Relaxed crystal structures

Rh7In3 (C2/m), relaxed in r2SCAN:
{"group": "C2/m", "cell": {"a": 14.208, "b": 4.048, "c": 5.547, "beta": 104.85}, "sites": [["Rh", "2a", 0, 0, 0], ["Rh", "4i", 0.2026, 0, 0.6061], ["Rh", "4i", 0.4004, 0, 0.1997], ["Rh", "4i", 0.4023, 0, 0.6908], ["In", "2c", 0, 0, 0.5], ["In", "4i", 0.1937, 0, 0.1119]]}

Rh2InSn2 (P-3m1), relaxed in r2SCAN:
{"group": "P-3m1", "cell": {"a": 4.548, "c": 5.407}, "sites": [["In", "1a", 0, 0, 0], ["Rh", "2d", "1/3", "2/3", 0.1602], ["Sn", "2d", "1/3", "2/3", 0.6569]]}

Rh2InBi2 (P-3m1), relaxed in PBEsol:
{"group": "P-3m1", "cell": {"a": 4.482, "c": 6.236}, "sites": [["In", "1a", 0, 0, 0], ["Rh", "2d", "1/3", "2/3", 0.1394], ["Bi", "2d", "1/3", "2/3", 0.678]]}

Rh2InGe2 (P-3m1), relaxed in PBEsol:
{"group": "P-3m1", "cell": {"a": 4.478, "c": 4.908}, "sites": [["In", "1a", 0, 0, 0], ["Rh", "2d", "1/3", "2/3", 0.1567], ["Ge", "2d", "1/3", "2/3", 0.6522]]}

Rh7In3Sn6 (P-31m), relaxed in r2SCAN:
{"group": "P-31m", "cell": {"a": 7.88, "c": 5.482}, "sites": [["In", "1a", 0, 0, 0], ["In", "2c", "1/3", "2/3", 0], ["Rh", "1b", 0, 0, 0.5], ["Rh", "6k", 0.3273, 0, 0.1685], ["Sn", "6k", 0.3405, 0, 0.6649]]}

Rh4InSn3 (R3), relaxed in r2SCAN:
{"group": "R3", "cell": {"a": 7.252, "c": 9.012}, "sites": [["Rh", "3a", 0, 0, 0.145], ["Rh", "9b", 0.3568, 0.4278, 0.278], ["In", "3a", 0, 0, 0.8362], ["Sn", "9b", 0.2868, 0.8972, 0.049]]}

Rh2PtIn3 (Immm), relaxed in r2SCAN:
{"group": "Immm", "cell": {"a": 7.166, "b": 4.335, "c": 13.007}, "sites": [["Rh", "2a", 0, 0, 0], ["Rh", "2b", 0, 0.5, 0.5], ["Rh", "4i", 0, 0, 0.3281], ["Pt", "4j", 0.5, 0, 0.3357], ["In", "4f", 0.2583, 0.5, 0], ["In", "8m", 0.2541, 0, 0.1649]]}

Rh2IrIn3 (Immm), relaxed in r2SCAN:
{"group": "Immm", "cell": {"a": 6.771, "b": 4.423, "c": 13.267}, "sites": [["Rh", "2a", 0, 0, 0], ["Rh", "2b", 0, 0.5, 0.5], ["Rh", "4i", 0, 0, 0.3323], ["Ir", "4j", 0.5, 0, 0.3341], ["In", "4f", 0.2523, 0.5, 0], ["In", "8m", 0.2512, 0, 0.1663]]}

Rh3InPb2 (Cmmm), relaxed in PBEsol:
{"group": "Cmmm", "cell": {"a": 4.536, "b": 13.88, "c": 3.374}, "sites": [["Rh", "2a", 0, 0, 0], ["In", "2c", 0.5, 0, 0.5], ["Rh", "4i", 0, 0.3432, 0], ["Pb", "4j", 0, 0.166, 0.5]]}

Rh2In3 (P-3m1), relaxed in PBEsol:
{"group": "P-3m1", "cell": {"a": 4.466, "c": 5.461}, "sites": [["In", "1a", 0, 0, 0], ["Rh", "2d", "1/3", "2/3", 0.1482], ["In", "2d", "1/3", "2/3", 0.6458]]}

Rh2In2Sn (P3m1), relaxed in PBEsol:
{"group": "P3m1", "cell": {"a": 4.479, "c": 5.431}, "sites": [["In", "1a", 0, 0, 0], ["Rh", "1b", "1/3", "2/3", 0.1669], ["In", "1b", "1/3", "2/3", 0.662], ["Rh", "1c", "2/3", "1/3", 0.8574], ["Sn", "1c", "2/3", "1/3", 0.3599]]}

Rh2In2Sn (P21/m), relaxed in r2SCAN:
{"group": "P2_1/m", "cell": {"a": 7.802, "b": 4.486, "c": 5.473, "beta": 89.84}, "sites": [["In", "2e", 0.2465, 0.25, -0.0206], ["Rh", "2e", 0.9092, 0.25, 0.8488], ["Rh", "2e", 0.5727, 0.25, 0.1631], ["In", "2e", 0.9248, 0.25, 0.3505], ["Sn", "2e", 0.591, 0.25, 0.6531]]}

Rh2In2Sb (P21/m), relaxed in r2SCAN:
{"group": "P2_1/m", "cell": {"a": 7.939, "b": 4.49, "c": 5.459, "beta": 88.91}, "sites": [["In", "2e", 0.2451, 0.25, -0.0378], ["Rh", "2e", 0.9057, 0.25, 0.851], ["Rh", "2e", 0.5649, 0.25, 0.1679], ["In", "2e", 0.9344, 0.25, 0.3485], ["Sb", "2e", 0.6004, 0.25, 0.6624]]}

Rh3In3Sn (P21/m), relaxed in r2SCAN:
{"group": "P2_1/m", "cell": {"a": 7.816, "b": 4.506, "c": 7.738, "beta": 109.57}, "sites": [["Rh", "2e", 0.2545, 0.25, 0.0022], ["In", "2e", 0.1245, 0.75, 0.1322], ["In", "2e", 0.6307, 0.25, 0.1367], ["Rh", "2e", 0.493, 0.75, 0.2508], ["Rh", "2e", 1.0024, 0.25, 0.2428], ["In", "2e", 0.8817, 0.75, 0.3833], ["Sn", "2e", 0.3723, 0.25, 0.3818]]}

Rh2In2Sn (P-3m1), relaxed in r2SCAN:
{"group": "P-3m1", "cell": {"a": 4.455, "c": 5.564}, "sites": [["Sn", "1a", 0, 0, 0], ["Rh", "2d", "1/3", "2/3", 0.1441], ["In", "2d", "1/3", "2/3", 0.6396]]}

Rh2In2Sn (P-4c2), relaxed in r2SCAN:
{"group": "P-4c2", "cell": {"a": 6.261, "c": 9.793}, "sites": [["Rh", "2b", 0.5, 0.5, 0.25], ["Rh", "2c", 0, 0, 0], ["Rh", "4i", 0, 0.5, 0.1355], ["Sn", "4e", 0.1814, 0.1814, 0.25], ["In", "8j", 0.3405, 0.2222, 0.5812]]}
